Relaxed crystal structures

RbAg6Sb3 (Cm), relaxed in PBEsol:
{"group": "Cm", "cell": {"a": 7.909, "b": 13.699, "c": 10.101, "beta": 105.32}, "sites": [["Rb", "4b", 0.5, 0.3318, 0.5], ["Ag", "2a", 0.9347, 0, 0.7879], ["Ag", "2a", 0.0377, 0, 0.1048], ["Ag", "4b", 0.963, 0.3323, 0.8819], ["Ag", "4b", 0.0691, 0.332, 0.1905], ["Ag", "2a", 0.6765, 0, 0.9332], ["Ag", "4b", 0.1343, 0.1519, 0.9355], ["Ag", "2a", 0.3853, 0, 0.0633], ["Ag", "4b", 0.8448, 0.1801, 0.0627], ["Sb", "2a", 0.7587, 0, 0.2277], ["Sb", "4b", 0.2432, 0.1578, 0.2302], ["Sb", "2a", 0.2754, 0, 0.7705], ["Sb", "4b", 0.7528, 0.1706, 0.7711]]}
